Relaxed structures: amorphous SiO2/HfO2 with an oxide layer of 75% W and 25% Te

Each slab has the added oxide between SiO2 below and HfO2 above. Learned potentials melted, quenched and relaxed it. DFT then relaxed only its middle, for up to 12 steps.

A slab (Hf24O118Si24Te2W6), relaxed in r2SCAN:
174
Lattice="10.5 0 0 0 10.5 0 0 0 31" pbc="T T F"
O 6.931 1.698 5.396
O 6.355 4.455 5.625
O 7.755 9.486 5.62
O 8.863 3.273 5.745
O 6.727 7.056 5.895
Si 7.271 3.165 6.04
O 9.401 7.14 5.982
Si 6.895 0.259 6.197
O 0.881 2.665 6.232
O 5.298 10.439 6.199
O 4.234 6.1 6.31
Si 8.002 7.991 6.281
Si 5.842 5.8 6.44
O 1.516 6.285 6.448
O 3.029 1.208 6.817
O 3.01 3.944 6.84
Si 10.006 3.238 6.882
Si 2.876 5.554 7.033
Si 10.464 6.344 6.989
Si 2.219 2.569 7.151
O 10.113 4.796 7.327
Si 4.367 0.51 7.403
O 7.133 3.147 7.652
O 7.339 0.576 7.756
O 8.03 8.326 7.866
O 6.109 5.636 8.027
O 9.803 2.257 8.2
O 5.075 1.674 8.305
O 10.271 7.116 8.412
O 4.183 9.731 8.365
Si 6.678 1.872 8.523
O 2.779 5.827 8.633
O 1.797 2.549 8.731
Si 8.895 7.682 9.071
O 5.862 7.914 9.328
Si 0.348 2.292 9.436
Si 6.459 6.409 9.415
O 8.061 6.405 9.577
Si 4.57 8.833 9.666
O 7.043 2.115 10.041
Si 2.808 6.283 10.152
O 3.477 7.751 10.172
O 0.365 0.926 10.252
O 9.143 8.622 10.347
O 10.353 3.468 10.445
O 6.059 5.771 10.842
O 1.375 6.213 10.886
O 4.928 9.848 10.887
O 3.626 5.14 10.959
O 1.723 9.342 11.17
Si 6.771 2.496 11.589
Si 4.993 4.986 11.759
Si 8.736 9.052 11.849
W 0.926 0.139 11.903
O 5.496 3.459 11.854
Si 9.674 3.637 11.901
O 8.1 3.322 12.017
O 7.133 9.065 12.057
Si 5.867 10.087 12.175
O 9.477 10.416 12.17
O 6.441 1.078 12.268
O 2.144 1.385 12.327
O 10.01 5.171 12.357
Si 1.029 5.783 12.406
O 10.394 2.572 12.925
O 1.931 4.512 13.003
O 9.197 7.918 13.001
O 4.844 5.676 13.233
O 1.358 7.091 13.286
O 5.125 9.728 13.556
O 0.935 9.778 13.675
Te 1.504 2.905 13.948
Te 7.971 7.022 14.136
Si 1.481 8.396 14.261
O 6.725 2.478 14.491
O 4.034 2.948 14.454
O 3.038 8.646 14.715
O 9.071 5.74 14.811
Si 4.693 6.026 14.819
Si 4.597 9.004 14.895
O 5.33 7.525 15.025
O 0.4 3.788 15.22
W 5.45 3.099 15.432
O 3.259 5.949 15.533
O 5.712 4.974 15.586
O 0.817 7.907 15.655
O 8.192 8.159 15.71
O 4.931 9.878 16.203
Hf 9.624 4.591 16.441
O 8.319 3.018 16.613
Hf 2.032 6.887 16.786
O 5.238 2.099 16.945
O 2.559 3.378 17.313
O 8.258 5.984 17.316
O 0.708 5.502 17.391
O 7.56 0.583 17.479
W 8.29 7.734 17.55
O 10.255 0.836 17.58
Hf 5.645 0.308 17.785
W 8.884 1.803 17.888
O 2.978 8.084 17.967
O 9.876 8.402 18.007
O 6.779 8.57 18.078
O 10.148 3.424 18.163
W 1.486 3.804 18.572
O 2.202 5.184 19.462
O 4.992 9.83 19.484
O 5.656 1.799 19.607
O 7.881 4.457 19.633
O 8.353 1.958 19.675
O 1.587 2.395 19.714
O 8.339 7.217 19.69
O 5.127 4.344 19.882
Hf 3.309 8.418 19.903
O 4.988 7.249 19.962
O 1.382 7.652 20.045
O 8.356 9.727 20.084
Hf 10.072 8.523 20.151
W 6.591 3.436 20.312
Hf 6.637 8.563 20.298
O 2.962 10.224 20.857
O 0.07 10.24 21.011
Hf 4.832 0.743 21.223
O 10.273 4.991 21.161
Hf 8.494 5.836 21.323
Hf 8.582 0.772 21.378
Hf 1.504 1.186 21.355
Hf 4.796 5.812 21.439
Hf 1.529 5.956 21.356
O 6.452 10.081 21.627
O 6.813 2.156 21.784
O 6.681 4.667 21.796
O 3.135 4.865 21.774
O 6.8 7.266 21.829
O 3.248 7.395 21.782
O 9.946 7.433 21.819
O 3.322 2.013 21.866
O 10.151 2.033 21.871
O 1.453 0.934 23.479
O 4.955 0.935 23.478
O 8.451 0.929 23.476
O 1.447 6.183 23.476
O 4.953 6.185 23.474
O 8.456 6.178 23.474
O 1.453 3.459 23.667
O 4.952 3.461 23.665
O 8.453 3.454 23.67
O 1.453 8.709 23.668
O 4.952 8.711 23.665
O 8.454 8.706 23.667
Hf 3.203 2.344 23.959
Hf 6.702 2.341 23.96
Hf 10.203 2.341 23.959
Hf 3.201 7.595 23.957
Hf 6.702 7.593 23.955
Hf 10.202 7.589 23.96
Hf 1.452 4.927 25.058
Hf 4.953 4.928 25.055
Hf 8.453 4.926 25.059
Hf 1.453 10.176 25.06
Hf 4.954 10.178 25.059
Hf 8.453 10.175 25.059
O 3.203 0.969 25.43
O 6.703 0.968 25.434
O 10.2 0.966 25.43
O 3.201 6.219 25.426
O 6.702 6.22 25.426
O 10.2 6.217 25.435
O 3.203 3.778 25.485
O 6.7 3.779 25.485
O 10.204 3.776 25.485
O 3.204 9.027 25.486
O 6.702 9.027 25.482
O 10.203 9.025 25.486

A slab (Hf24O118Si24Te2W6), relaxed in r2SCAN:
174
Lattice="10.5 0 0 0 10.5 0 0 0 31" pbc="T T F"
O 0.493 5.216 5.331
O 2.573 7.153 5.519
O 10.473 7.84 5.774
O 10.097 2.412 5.934
Si 1.056 6.641 5.956
O 5.292 7.533 6.038
O 3.752 9.564 6.071
O 7.954 8.522 6.184
Si 0.107 3.94 6.323
O 7.368 5.939 6.398
Si 3.743 7.962 6.371
O 5.491 1.182 6.537
Si 6.806 7.455 6.654
Si 9.496 8.738 6.726
O 10.063 10.273 6.661
O 2.925 1.389 6.809
Si 4.159 0.345 6.963
Si 9.605 1.288 7.042
O 1.523 3.655 7.027
O 8.011 1.134 7.071
O 6.892 3.44 7.191
O 9.396 4.462 7.26
Si 7.82 4.749 7.424
Si 6.64 1.864 7.468
O 1.114 6.364 7.548
Si 2.595 2.684 7.7
O 3.295 7.754 7.935
O 3.906 3.559 8.019
O 6.683 7.696 8.266
O 9.544 8.254 8.287
O 10.08 1.79 8.536
O 5.128 5.672 8.487
O 4.412 10.347 8.499
Si 2.109 6.927 8.68
O 7.615 5.301 8.942
O 6.284 1.548 9.034
O 2.072 2.208 9.136
Si 4.027 4.717 9.14
Si 6.416 6.373 9.15
O 2.712 5.614 9.441
Si 5.192 0.577 9.737
O 1.287 7.873 9.685
Si 0.52 2.271 9.785
Si 10.186 8.158 9.755
O 9.995 3.438 10.305
O 4.643 4.162 10.534
O 9.947 9.567 10.476
O 9.503 6.947 10.563
O 6.257 6.687 10.72
O 5.68 9.846 10.655
O 4.575 1.609 10.831
O 8.703 1.364 10.944
O 0.952 1.602 11.232
O 6.935 2.936 11.427
Si 5.336 2.955 11.368
Si 8.672 3.081 11.361
Si 9.103 10.431 11.539
O 8.465 4.72 11.656
Si 9.158 6.11 11.893
O 7.844 9.569 12.038
Si 6.247 9.62 12.133
Si 6.466 6.828 12.311
Si 0.196 1.655 12.667
O 8.025 6.933 12.73
O 5.731 8.21 12.733
O 9.547 2.802 12.823
O 0.034 6.022 12.793
O 10.052 0.177 12.857
O 4.769 3.092 12.948
O 5.815 5.598 13.143
O 5.872 0.298 13.22
O 2.842 5.89 13.609
O 1.259 1.933 13.872
W 1.218 6.03 14.203
Te 4.987 4.372 14.29
Si 6.653 0.435 14.609
O 8.019 1.325 14.571
O 6.564 3.716 15.137
O 0.963 7.585 15.086
O 7.08 9.429 15.062
O 0.982 4.637 15.213
W 1.749 1.746 15.632
O 3.26 2.565 15.558
Te 8.438 2.882 15.557
O 8.724 7.361 15.603
O 2.052 0.01 15.683
O 5.834 1.117 15.828
O 10.223 1.965 16.173
O 3.3 8.003 16.235
W 7.506 8.248 16.415
O 6.002 7.307 16.583
Hf 1.448 8.676 16.737
O 9.48 4.959 17.13
O 7.872 2.013 17.326
O 0.105 9.999 17.506
O 1.723 1.915 17.618
O 7.704 9.815 17.573
W 6.04 1.052 17.702
Hf 4.404 8.108 17.736
O 5.062 10.053 17.66
O 0.371 7.214 17.777
Hf 10.122 1.224 18.132
O 4.894 2.256 18.179
O 8.245 7.476 18.164
W 9.541 6.097 18.391
O 2.741 9.094 18.508
O 3.448 6.386 18.583
O 6.519 0.558 19.545
Hf 2.369 2.236 19.46
O 8.345 4.989 19.544
O 5.997 8.117 19.497
Hf 7.8 9.257 19.549
O 0.279 2.735 19.603
O 0.406 5.652 19.747
O 1.235 0.568 19.811
O 9.136 0.386 19.89
O 2.546 4.168 20.061
W 2.651 6.015 20.125
O 1.769 7.662 20.347
Hf 2.549 9.625 20.424
O 3.723 1.064 20.461
O 9.112 8.121 20.513
O 4.049 6.349 21.155
Hf 5.54 0.711 21.343
Hf 0.344 4.086 21.273
Hf 7.794 4.327 21.323
Hf 10.403 1.021 21.366
Hf 5.611 7.696 21.403
O 4.228 9.247 21.434
Hf 0.017 7.279 21.479
O 9.257 2.814 21.63
O 6.8 9.474 21.731
O 1.436 2.37 21.842
O 6.553 2.436 21.767
O 9.409 5.548 21.827
O 1.034 9.533 21.848
O 1.542 5.754 21.916
O 6.712 5.977 21.852
O 0.196 0.668 23.516
O 5.445 0.671 23.52
O 0.197 4.169 23.512
O 5.445 4.175 23.523
O 0.194 7.668 23.513
O 5.445 7.671 23.523
O 2.725 0.667 23.72
O 7.975 0.667 23.706
O 2.726 4.166 23.716
O 7.976 4.167 23.708
O 2.725 7.669 23.718
O 7.972 7.665 23.714
Hf 1.613 2.417 24.002
Hf 6.86 2.417 23.998
Hf 1.613 5.917 23.998
Hf 6.858 5.915 24.006
Hf 1.612 9.417 24.001
Hf 6.86 9.417 24
Hf 4.199 0.667 25.108
Hf 9.446 0.665 25.098
Hf 4.198 4.167 25.109
Hf 9.448 4.165 25.097
Hf 4.198 7.668 25.11
Hf 9.449 7.664 25.099
O 0.243 2.42 25.472
O 3.053 2.418 25.534
O 5.495 2.421 25.474
O 8.302 2.415 25.521
O 0.244 5.915 25.469
O 3.052 5.918 25.529
O 5.495 5.918 25.484
O 8.303 5.913 25.527
O 0.245 9.414 25.473
O 3.054 9.418 25.533
O 5.497 9.42 25.479
O 8.303 9.418 25.522

A slab (Hf24O118Si24Te2W6), relaxed in r2SCAN:
174
Lattice="10.5 0 0 0 10.5 0 0 0 30" pbc="T T F"
O 1.396 0.926 5.014
O 4.021 1.155 5.056
O 2.792 8.955 5.061
O 6.609 2.054 5.21
O 0.823 3.657 5.32
Si 2.76 0.124 5.474
O 9.337 1.757 5.462
O 4.261 6.503 5.511
O 4.731 3.863 5.584
Si 0.438 2.083 5.704
Si 5.057 2.26 5.742
O 1.676 6.366 5.909
Si 2.963 7.455 5.892
O 9.622 5.495 6.121
Si 7.914 2.068 6.215
Si 0.707 5.04 6.258
Si 5.08 5.308 6.309
O 6.716 5.609 6.322
O 8.079 3.522 6.919
Si 8.201 5.135 6.891
O 2.84 0.066 7.094
O 0.707 1.94 7.286
O 7.493 1.018 7.405
O 5.08 1.998 7.355
O 3.342 8.028 7.369
O 5.368 9.921 7.668
O 1.086 4.467 7.77
O 4.499 5.243 7.839
Si 3.788 9.513 7.862
Si 6.01 0.874 8.084
O 8.447 5.785 8.348
Si 0.792 3.009 8.489
O 8.887 8.468 9.146
O 9.858 3.076 9.286
Si 4.191 5.548 9.386
O 2.735 6.26 9.447
Si 8.973 6.857 9.442
O 3.447 9.548 9.438
O 0.765 9.58 9.378
O 1.868 2.428 9.551
O 9.162 0.559 9.727
O 6.079 1.035 9.672
O 0.059 6.619 9.728
O 5.405 6.419 10.015
Si 9.746 9.584 9.969
O 4.044 4.205 10.258
Si 2.094 9.494 10.306
Si 9.372 2.013 10.428
Si 1.527 6.642 10.423
O 7.999 6.629 10.704
Si 1.707 1.844 11.073
O 7.939 2.319 11.103
O 1.941 8.075 11.092
Si 6.507 1.531 11.156
Si 6.466 6.754 11.199
O 2.133 0.289 11.269
O 0.136 1.973 11.473
O 1.386 5.521 11.601
O 9.799 9.323 11.576
O 5.405 2.581 11.652
Si 4.092 3.506 11.709
O 6.082 8.249 11.685
O 2.717 2.688 11.995
O 6.585 0.267 12.164
O 6.4 5.705 12.425
O 9.439 4.371 12.796
O 4.137 4.572 12.93
O 9.904 7.278 12.916
Si 6.466 9.303 12.857
W 0.121 5.598 12.982
Si 9.483 8.986 13.155
O 7.897 8.83 13.463
O 9.466 0.31 13.584
Si 5.357 5.398 13.62
O 4.988 1.861 14.057
O 5.421 9.277 14.1
O 4.881 6.787 14.257
O 1.081 5.22 14.377
O 10.379 8.879 14.62
O 6.007 4.424 14.761
O 7.656 2.321 14.948
W 9.228 1.4 14.999
O 0.078 2.572 15.275
W 5.737 2.592 15.391
Te 2.09 2.995 15.543
O 9.332 6.36 15.646
W 4.928 8.18 15.626
W 10.307 7.731 16.053
O 4.082 2.978 16.252
O 9.132 0.414 16.378
O 1.437 7.17 16.403
O 3.977 9.539 16.401
O 6.419 8.143 16.465
O 5.818 1.145 16.562
O 2.149 1.415 16.601
O 4.059 6.816 16.619
O 1.87 4.266 16.899
Te 7.468 5.189 17.225
Hf 3.979 0.964 17.343
O 6.313 3.716 17.313
O 9.615 8.393 17.559
Hf 2.705 5.895 17.69
O 9.02 4.307 17.83
O 10.365 2.008 18.917
O 4.334 2.229 18.894
O 6.937 5.446 19.038
O 1.514 6.929 18.974
O 4.022 5.086 19.072
O 3.881 10.269 19.116
O 4.063 7.766 19.3
O 7.415 7.916 19.286
O 7.409 10.422 19.3
Hf 9.076 9.123 19.443
O 0.569 9.849 19.378
W 9.53 3.446 19.542
Hf 5.624 3.704 19.471
O 0.485 4.514 19.506
O 7.614 2.914 19.563
Hf 2.314 8.805 19.713
Hf 5.741 8.943 19.706
O 9.473 7.462 20.59
Hf 0.582 0.986 20.734
Hf 3.898 1.203 20.733
O 2.168 2.135 20.694
Hf 7.474 1.251 20.824
Hf 0.672 6.14 20.758
Hf 3.985 6.273 20.808
Hf 7.545 6.446 20.757
O 5.661 2.287 21.002
O 9.428 2.328 21.13
O 9.105 4.94 21.074
O 5.78 7.513 21.122
O 5.713 4.962 21.169
O 2.24 7.572 21.237
O 2.329 10.192 21.243
O 5.689 10.247 21.219
O 9.182 10.266 21.188
O 2.337 5.056 21.287
O 0.499 0.871 22.88
O 4.009 0.871 22.882
O 7.499 0.872 22.883
O 0.503 6.122 22.88
O 4.007 6.12 22.881
O 7.501 6.122 22.881
O 0.503 3.591 23.069
O 4.005 3.59 23.071
O 7.508 3.592 23.073
O 0.499 8.843 23.083
O 4.003 8.842 23.08
O 7.497 8.841 23.082
Hf 2.255 4.705 23.358
Hf 5.756 4.708 23.358
Hf 9.255 4.706 23.359
Hf 2.251 9.953 23.364
Hf 5.751 9.958 23.369
Hf 9.248 9.955 23.366
Hf 0.501 2.119 24.463
Hf 4.003 2.119 24.465
Hf 7.503 2.12 24.467
Hf 0.5 7.365 24.469
Hf 4.002 7.366 24.469
Hf 7.498 7.366 24.47
O 2.251 0.82 24.836
O 5.752 0.823 24.846
O 9.249 0.82 24.839
O 2.251 6.066 24.836
O 5.752 6.068 24.84
O 9.252 6.068 24.838
O 2.252 3.261 24.883
O 5.754 3.266 24.884
O 9.256 3.264 24.889
O 2.251 8.509 24.892
O 5.748 8.513 24.898
O 9.247 8.51 24.894

A slab (Hf24O118Si24Te2W6), relaxed in r2SCAN:
174
Lattice="10.5 0 0 0 10.5 0 0 0 31" pbc="T T F"
O 1.267 0.123 5.414
O 0.49 7.967 5.519
O 6.557 0.323 5.609
O 2.345 2.781 5.586
O 3.813 0.568 5.726
O 9.202 10.196 5.655
O 9.549 5.747 5.907
Si 2.338 1.19 6.044
O 5.148 8.707 6.015
Si 0.176 9.542 5.986
O 1.743 5.409 6.072
O 7.135 4.186 6.232
O 4.388 4.452 6.299
Si 0.481 6.482 6.304
O 7.004 6.656 6.328
Si 5.132 10.328 6.271
Si 2.765 4.144 6.441
Si 7.849 10.387 6.54
Si 8.097 5.47 6.608
Si 6.256 7.944 6.946
Si 5.749 4.013 7.123
O 7.51 8.94 7.21
O 1.971 1.234 7.627
O 0.181 9.492 7.601
O 5.652 2.505 7.677
O 7.8 0.941 7.801
O 5.297 0.058 7.897
O 0.517 6.892 7.878
O 2.685 3.723 8.012
O 8.501 5.274 8.183
O 5.387 7.601 8.277
Si 6.307 1.23 8.448
O 5.978 4.854 8.513
Si 0.326 8.301 8.669
Si 2.272 2.344 8.757
Si 7.345 5.218 9.334
O 1.616 8.657 9.578
O 3.378 1.654 9.729
O 9.597 8.049 9.707
O 1.171 2.938 9.811
Si 5.694 7.465 9.831
O 6.379 1.37 10.039
O 7.102 6.671 9.991
O 4.528 6.592 10.498
O 5.964 8.92 10.506
O 7.644 4.253 10.602
O 2.529 5.021 11.104
Si 1.618 3.662 11.22
Si 1.726 8.905 11.182
Si 3.116 1.23 11.288
Si 9.565 7.894 11.337
O 2.26 10.39 11.439
Si 6.034 1.334 11.62
Si 3.385 6.31 11.613
O 2.605 7.708 11.783
O 4.53 0.911 11.944
O 9.758 6.383 11.906
O 8.223 8.505 11.926
O 0.276 8.819 11.88
Si 6.735 9.056 11.935
O 2.443 2.506 12.017
O 0.278 4.008 12.015
O 6.23 2.81 12.239
Si 7.169 4.121 12.151
O 6.867 0.13 12.338
O 6.597 5.499 12.764
O 5.883 8.118 12.929
O 4.141 6.069 13.03
O 8.403 3.752 13.135
W 10.406 5.301 13.37
Si 5.606 6.604 13.442
O 1.47 5.842 13.663
O 8.761 1.451 14.6
Si 8.855 3.078 14.558
O 10.298 3.813 14.648
O 9.46 6.405 14.574
O 5.784 6.797 15.03
O 8.894 9.135 15.134
O 1.058 8.23 15.25
O 6.337 1.143 15.635
W 7.99 0.079 15.702
O 7.896 3.635 15.763
W 10.116 7.632 15.967
O 3.816 10.338 15.993
O 6.478 9.318 16.33
O 7.96 7.121 16.645
W 6.242 7.402 16.759
W 5.134 0.726 16.978
O 0.234 6.226 17.018
O 4.071 7.733 17.074
O 8.68 0.481 17.188
O 4.533 2.392 17.208
Te 2.79 9.128 17.253
Te 8.458 4.445 17.418
O 5.738 5.709 17.373
O 10.066 8.572 17.532
O 9.9 3.142 17.619
O 0.856 0.548 18.058
O 6.169 0.543 18.442
O 7.212 3.487 18.383
O 3.984 10.125 18.401
Hf 5.156 3.954 18.457
O 3.453 4.99 18.633
O 6.097 7.905 18.655
W 0.114 1.906 18.817
Hf 0.194 7.119 18.929
O 2.333 7.84 19.018
Hf 4.224 6.834 19.141
O 8.864 6.365 19.277
O 1.476 2.693 19.618
O 5.921 5.567 19.919
O 9.36 1.469 20.014
O 4.496 3.035 20.058
O 0.856 5.522 20.086
Hf 5.559 9.898 20.121
O 0.331 8.73 20.231
Hf 7.404 7.107 20.478
Hf 2.489 4.254 20.635
O 4.329 8.321 20.576
O 7.3 9.039 20.676
O 3.573 5.935 20.983
O 3.961 0.227 21.248
O 6.432 1.067 21.168
Hf 2.27 8.743 21.186
O 8.988 3.833 21.523
Hf 8.181 1.985 21.703
Hf 4.7 1.966 21.832
Hf 5.229 5.119 21.831
Hf 10.203 5.309 21.791
O 9.104 7.146 21.78
Hf 9.816 9.116 21.962
O 6.436 3.426 22.226
O 1.209 3.988 22.164
O 6.449 6.716 22.209
O 1.416 7.315 22.236
O 1.206 10.141 22.162
O 8.794 0.238 22.342
O 3.713 3.673 22.261
O 10.492 1.845 23.877
O 5.239 1.85 23.882
O 5.236 5.345 23.867
O 10.484 5.349 23.881
O 5.239 8.84 23.876
O 10.486 8.839 23.883
O 2.517 1.843 24.076
O 7.765 1.847 24.071
O 2.51 5.344 24.069
O 7.763 5.347 24.08
O 2.513 8.842 24.07
O 7.764 8.848 24.084
Hf 1.401 0.093 24.362
Hf 6.652 0.097 24.366
Hf 1.4 3.594 24.36
Hf 6.649 3.597 24.361
Hf 1.395 7.094 24.364
Hf 6.651 7.096 24.361
Hf 3.985 1.844 25.465
Hf 9.236 1.847 25.46
Hf 3.986 5.343 25.452
Hf 9.234 5.346 25.468
Hf 3.985 8.841 25.458
Hf 9.237 8.845 25.47
O 0.029 0.096 25.833
O 5.278 0.093 25.834
O 0.029 3.597 25.833
O 5.279 3.601 25.833
O 0.028 7.096 25.843
O 5.278 7.09 25.829
O 2.838 0.092 25.889
O 8.089 0.102 25.894
O 2.838 3.595 25.886
O 8.087 3.594 25.89
O 2.838 7.094 25.885
O 8.086 7.097 25.895

A slab (Hf24O118Si24Te2W6), relaxed in r2SCAN:
174
Lattice="10.5 0 0 0 10.5 0 0 0 31" pbc="T T F"
O 7.506 3.908 5.29
O 5.923 6.235 5.48
O 10.264 2.8 5.568
Si 8.931 3.667 6.077
O 4.933 3.802 6.124
Si 6.281 4.722 6.052
O 3.517 6.931 6.109
O 5.306 8.948 6.122
O 1.143 0.468 6.198
O 2.437 2.69 6.204
Si 5.055 7.336 6.346
O 4.754 1.205 6.416
O 9.44 5.187 6.386
Si 0.943 2.064 6.483
O 1.452 8.335 6.604
Si 3.985 2.627 6.753
O 1.377 5.684 6.929
Si 2.263 7.018 7.112
Si 4.836 10.209 7.081
Si 1.723 9.815 7.183
O 8.547 2.899 7.459
O 6.855 5.044 7.541
O 3.308 9.922 7.508
Si 10.419 5.594 7.608
O 5.298 7.05 7.933
O 0.447 2.175 8.053
O 3.798 2.827 8.357
O 10.167 6.987 8.384
O 5.816 10.239 8.386
Si 6.586 6.3 8.525
Si 9.658 3 8.638
O 7.691 7.498 8.59
O 1.031 9.946 8.605
O 2.628 7.058 8.693
O 10.247 4.505 8.79
Si 9.054 7.46 9.461
Si 5.725 0.588 9.777
O 6.554 2.002 9.756
Si 3.542 2.466 9.918
O 9.083 2.48 10.028
O 6.319 5.725 9.975
O 9.613 8.869 9.998
O 4.181 0.987 10.118
Si 0.675 9.323 10.073
Si 2.765 7.08 10.282
O 2.02 2.442 10.571
O 1.572 8.095 10.647
O 8.783 6.403 10.673
Si 7.657 2.634 10.798
O 4.297 3.593 10.813
O 2.54 5.569 10.827
O 4.193 7.547 10.941
O 6.282 10.167 10.994
Si 7.391 5.739 11.223
O 0.879 10.366 11.293
O 7.507 4.123 11.396
Si 3.491 4.636 11.763
O 7.634 1.662 12.07
Si 1.495 2.756 12.094
O 0.099 3.618 12.192
O 6.612 6.818 12.18
Si 7.134 0.145 12.283
Si 5.006 7.014 12.266
O 8.428 9.679 12.459
O 4.463 5.537 12.643
O 2.565 3.775 12.775
Si 1.324 10.399 12.855
O 0.779 6.414 12.981
O 1.368 1.5 13.09
O 8.702 5.518 13.277
O 2.74 9.758 13.318
W 10.35 5.047 13.399
O 4.622 7.983 13.5
O 6.234 0.105 13.658
O 0.21 9.664 13.803
Si 9.129 9.846 13.912
O 8.668 0.818 14.5
W 3.693 8.971 14.794
O 8.164 8.975 14.981
O 0.264 4.651 15.166
Te 7.102 0.035 15.418
O 5.186 9.379 15.641
O 2.963 7.633 15.699
O 5.628 4.129 15.944
O 2.674 10.23 15.893
O 10.427 2.375 16.357
O 2.542 3.351 16.492
W 1.022 4.023 16.805
O 8.907 0.203 17.078
O 1.464 5.722 17.398
W 5.56 4.654 17.562
O 4.497 6.165 17.596
W 9.665 1.57 17.827
Hf 2.806 7.163 17.773
Te 2.568 10.409 17.824
O 1.33 8.917 18.039
O 7.288 4.795 18.078
O 7.5 8.674 18.139
O 3.958 9.132 18.139
O 4.693 3.339 18.443
O 8.288 2.483 18.459
O 0.441 3.444 18.474
O 0.298 0.777 19.045
O 2.891 7.396 19.747
O 9.352 7.788 19.769
W 7.593 8.714 19.832
O 5.934 7.673 19.929
Hf 7.731 3.981 19.99
Hf 0.396 9.162 20.049
O 2.479 2.424 20.078
O 5.792 5.045 20.097
O 9.541 5.101 20.059
O 2.483 10.063 20.113
O 2.455 4.865 20.232
O 6.141 10.091 20.181
O 8.962 10.116 20.209
Hf 4.288 8.9 20.35
Hf 4.196 3.637 20.488
Hf 0.709 3.678 20.54
O 6.334 2.609 20.626
O 9.175 2.75 20.825
O 0.78 7.586 21.36
Hf 9.482 6.441 21.495
Hf 2.45 1.09 21.567
Hf 2.486 6.37 21.554
Hf 5.956 6.358 21.593
O 7.712 7.612 21.576
Hf 5.903 1.004 21.662
Hf 9.494 1.034 21.68
O 4.172 2.204 21.899
O 4.212 7.55 21.854
O 0.609 10.218 21.893
O 0.791 2.23 21.955
O 7.692 5.061 21.962
O 4.221 10.217 22.007
O 4.213 5.015 22.097
O 0.684 5.103 22.088
O 7.693 0.265 22.237
O 2.448 0.984 23.749
O 5.949 0.988 23.749
O 2.447 6.232 23.733
O 5.945 6.236 23.732
O 9.451 6.232 23.736
O 9.449 0.983 23.75
O 2.448 3.702 23.933
O 5.95 3.707 23.936
O 9.452 3.702 23.931
O 2.447 8.957 23.94
O 5.949 8.961 23.944
O 9.447 8.957 23.94
Hf 0.7 4.819 24.215
Hf 4.198 4.818 24.214
Hf 7.702 4.819 24.212
Hf 0.698 10.071 24.232
Hf 4.198 10.071 24.231
Hf 7.699 10.072 24.233
Hf 2.449 2.234 25.331
Hf 5.95 2.236 25.331
Hf 9.451 2.237 25.33
Hf 2.447 7.478 25.322
Hf 5.948 7.479 25.322
Hf 9.448 7.48 25.323
O 0.702 0.937 25.708
O 4.2 0.937 25.706
O 7.7 0.939 25.708
O 0.699 3.381 25.749
O 4.198 3.38 25.747
O 7.702 3.381 25.746
O 0.701 6.183 25.692
O 4.197 6.182 25.69
O 7.697 6.184 25.686
O 0.696 8.624 25.753
O 4.196 8.623 25.751
O 7.699 8.625 25.755
